Relaxed crystal structures

NaAl2TaN4 (P-3m1), relaxed in r2SCAN+rVV10:
{"group": "P-3m1", "cell": {"a": 3.098, "c": 10.898}, "sites": [["Ta", "1a", 0, 0, 0], ["Na", "1b", 0, 0, 0.5], ["Al", "2d", "1/3", "2/3", 0.2817], ["N", "2d", "1/3", "2/3", 0.0995], ["N", "2d", "2/3", "1/3", 0.3306]]}

NaAl2TaN4 (R-3m), relaxed in r2SCAN+rVV10:
{"group": "R-3m", "cell": {"a": 3.11, "c": 32.495}, "sites": [["Ta", "3a", 0, 0, 0], ["Na", "3b", 0, 0, 0.5], ["Al", "6c", 0, 0, 0.2398], ["N", "6c", 0, 0, 0.3005], ["N", "6c", 0, 0, 0.1097]]}

KAlHfSiN4 (P21/m), relaxed in r2SCAN+rVV10:
{"group": "P2_1/m", "cell": {"a": 5.419, "b": 3.115, "c": 11.498, "beta": 90.19}, "sites": [["Hf", "2e", 0.2471, 0.25, 0.0001], ["K", "2e", 0.25, 0.25, 0.4977], ["Al", "2e", 0.077, 0.75, 0.2546], ["Si", "2e", 0.5904, 0.25, 0.2557], ["N", "2e", 0.0863, 0.75, 0.0969], ["N", "2e", 0.5817, 0.25, 0.107], ["N", "2e", 0.4318, 0.75, 0.3081], ["N", "2e", 0.8999, 0.25, 0.3115]]}

KAlTi2N4 (R-3m), relaxed in r2SCAN+rVV10:
{"group": "R-3m", "cell": {"a": 2.996, "c": 33.196}, "sites": [["Al", "3a", 0, 0, 0], ["K", "3b", 0, 0, 0.5], ["Ti", "6c", 0, 0, 0.2585], ["N", "6c", 0, 0, 0.3672], ["N", "6c", 0, 0, 0.1031]]}

RbAlTi2N4 (R-3m), relaxed in r2SCAN+rVV10:
{"group": "R-3m", "cell": {"a": 3.015, "c": 34.036}, "sites": [["Al", "3a", 0, 0, 0], ["Rb", "3b", 0, 0, 0.5], ["Ti", "6c", 0, 0, 0.2604], ["N", "6c", 0, 0, 0.3663], ["N", "6c", 0, 0, 0.1002]]}

RbAl2Hf2N5 (P-3m1), relaxed in r2SCAN+rVV10:
{"group": "P-3m1", "cell": {"a": 3.226, "c": 14.297}, "sites": [["N", "1a", 0, 0, 0], ["Rb", "1b", 0, 0, 0.5], ["Hf", "2d", "1/3", "2/3", 0.0999], ["N", "2d", "2/3", "1/3", 0.1635], ["Al", "2d", "2/3", "1/3", 0.2988], ["N", "2d", "1/3", "2/3", 0.3333]]}

CsSc5Al2Hf2N10 (P-3m1), relaxed in r2SCAN+rVV10:
{"group": "P-3m1", "cell": {"a": 3.202, "c": 27.749}, "sites": [["Sc", "1a", 0, 0, 0], ["Cs", "1b", 0, 0, 0.5], ["N", "2d", "1/3", "2/3", 0.0465], ["Sc", "2d", "2/3", "1/3", 0.093], ["N", "2c", 0, 0, 0.1396], ["Sc", "2d", "1/3", "2/3", 0.1861], ["N", "2d", "2/3", "1/3", 0.2323], ["Hf", "2c", 0, 0, 0.2837], ["N", "2d", "1/3", "2/3", 0.3183], ["Al", "2d", "1/3", "2/3", 0.3898], ["N", "2d", "2/3", "1/3", 0.4079]]}

CsCuAl2Hf4N8 (P-3m1), relaxed in r2SCAN:
{"group": "P-3m1", "cell": {"a": 3.244, "c": 23.03}, "sites": [["Cu", "1a", 0, 0, 0], ["Cs", "1b", 0, 0, 0.5], ["N", "2c", 0, 0, 0.082], ["Al", "2d", "1/3", "2/3", 0.0993], ["N", "2d", "1/3", "2/3", 0.1859], ["Hf", "2d", "2/3", "1/3", 0.2268], ["N", "2c", 0, 0, 0.2883], ["Hf", "2d", "1/3", "2/3", 0.3504], ["N", "2d", "2/3", "1/3", 0.3921]]}

RbNa2Al3Ti6N12 (P-3m1), relaxed in r2SCAN+rVV10:
{"group": "P-3m1", "cell": {"a": 2.992, "c": 32.028}, "sites": [["Al", "1a", 0, 0, 0], ["Rb", "1b", 0, 0, 0.5], ["N", "2d", "1/3", "2/3", 0.0351], ["Ti", "2d", "2/3", "1/3", 0.0776], ["N", "2c", 0, 0, 0.1069], ["Na", "2d", "1/3", "2/3", 0.1613], ["N", "2d", "2/3", "1/3", 0.2156], ["Ti", "2c", 0, 0, 0.2449], ["N", "2d", "1/3", "2/3", 0.2875], ["Al", "2d", "2/3", "1/3", 0.3226], ["N", "2c", 0, 0, 0.3576], ["Ti", "2d", "1/3", "2/3", 0.4002], ["N", "2d", "2/3", "1/3", 0.4295]]}

RbNa2Al4Hf6N13 (P-3m1), relaxed in r2SCAN+rVV10:
{"group": "P-3m1", "cell": {"a": 3.218, "c": 35.595}, "sites": [["N", "1a", 0, 0, 0], ["Rb", "1b", 0, 0, 0.5], ["Hf", "2d", "1/3", "2/3", 0.0399], ["N", "2d", "2/3", "1/3", 0.0674], ["Na", "2c", 0, 0, 0.1164], ["N", "2d", "1/3", "2/3", 0.1654], ["Hf", "2d", "2/3", "1/3", 0.1928], ["N", "2c", 0, 0, 0.2328], ["Hf", "2d", "1/3", "2/3", 0.2729], ["N", "2d", "2/3", "1/3", 0.2987], ["Al", "2d", "2/3", "1/3", 0.3534], ["N", "2d", "1/3", "2/3", 0.3646], ["Al", "2d", "1/3", "2/3", 0.4192], ["N", "2d", "2/3", "1/3", 0.4331]]}

RbNa2Al4Ti6N13 (P-3m1), relaxed in r2SCAN+rVV10:
{"group": "P-3m1", "cell": {"a": 3.065, "c": 34.96}, "sites": [["N", "1a", 0, 0, 0], ["Rb", "1b", 0, 0, 0.5], ["Ti", "2d", "1/3", "2/3", 0.0377], ["N", "2d", "2/3", "1/3", 0.064], ["Na", "2c", 0, 0, 0.1137], ["N", "2d", "1/3", "2/3", 0.1635], ["Ti", "2d", "2/3", "1/3", 0.1898], ["N", "2c", 0, 0, 0.2274], ["Ti", "2d", "1/3", "2/3", 0.2653], ["N", "2d", "2/3", "1/3", 0.2905], ["Al", "2d", "2/3", "1/3", 0.3467], ["N", "2d", "1/3", "2/3", 0.3605], ["Al", "2d", "1/3", "2/3", 0.4168], ["N", "2d", "2/3", "1/3", 0.4325]]}

RbNa2Al4Ti6N13 (P-3m1), relaxed in r2SCAN:
{"group": "P-3m1", "cell": {"a": 3.07, "c": 35.076}, "sites": [["N", "1a", 0, 0, 0], ["Rb", "1b", 0, 0, 0.5], ["Ti", "2d", "1/3", "2/3", 0.0376], ["N", "2d", "2/3", "1/3", 0.0638], ["Na", "2c", 0, 0, 0.1138], ["N", "2d", "1/3", "2/3", 0.1638], ["Ti", "2d", "2/3", "1/3", 0.19], ["N", "2c", 0, 0, 0.2277], ["Ti", "2d", "1/3", "2/3", 0.2654], ["N", "2d", "2/3", "1/3", 0.2906], ["Al", "2d", "2/3", "1/3", 0.3467], ["N", "2d", "1/3", "2/3", 0.3605], ["Al", "2d", "1/3", "2/3", 0.4167], ["N", "2d", "2/3", "1/3", 0.4323]]}

RbNa2Al4Ti6N13 (P3m1), relaxed in r2SCAN+rVV10:
{"group": "P3m1", "cell": {"a": 3.059, "c": 34.974}, "sites": [["Rb", "1a", 0, 0, -0.0008], ["N", "1b", "1/3", "2/3", 0.0657], ["Ti", "1c", "2/3", "1/3", 0.0915], ["N", "1a", 0, 0, 0.1297], ["Ti", "1b", "1/3", "2/3", 0.1669], ["N", "1c", "2/3", "1/3", 0.1937], ["Na", "1a", 0, 0, 0.2422], ["N", "1b", "1/3", "2/3", 0.2932], ["Ti", "1c", "2/3", "1/3", 0.3191], ["N", "1a", 0, 0, 0.3572], ["Ti", "1b", "1/3", "2/3", 0.3944], ["N", "1c", "2/3", "1/3", 0.4212], ["Na", "1a", 0, 0, 0.4697], ["N", "1b", "1/3", "2/3", 0.5207], ["Ti", "1c", "2/3", "1/3", 0.5467], ["N", "1a", 0, 0, 0.585], ["Ti", "1b", "1/3", "2/3", 0.6219], ["N", "1c", "2/3", "1/3", 0.6484], ["Al", "1c", "2/3", "1/3", 0.7035], ["N", "1b", "1/3", "2/3", 0.7192], ["Al", "1b", "1/3", "2/3", 0.7746], ["N", "1c", "2/3", "1/3", 0.7902], ["Al", "1c", "2/3", "1/3", 0.8456], ["N", "1b", "1/3", "2/3", 0.8612], ["Al", "1b", "1/3", "2/3", 0.9165], ["N", "1c", "2/3", "1/3", 0.9338]]}
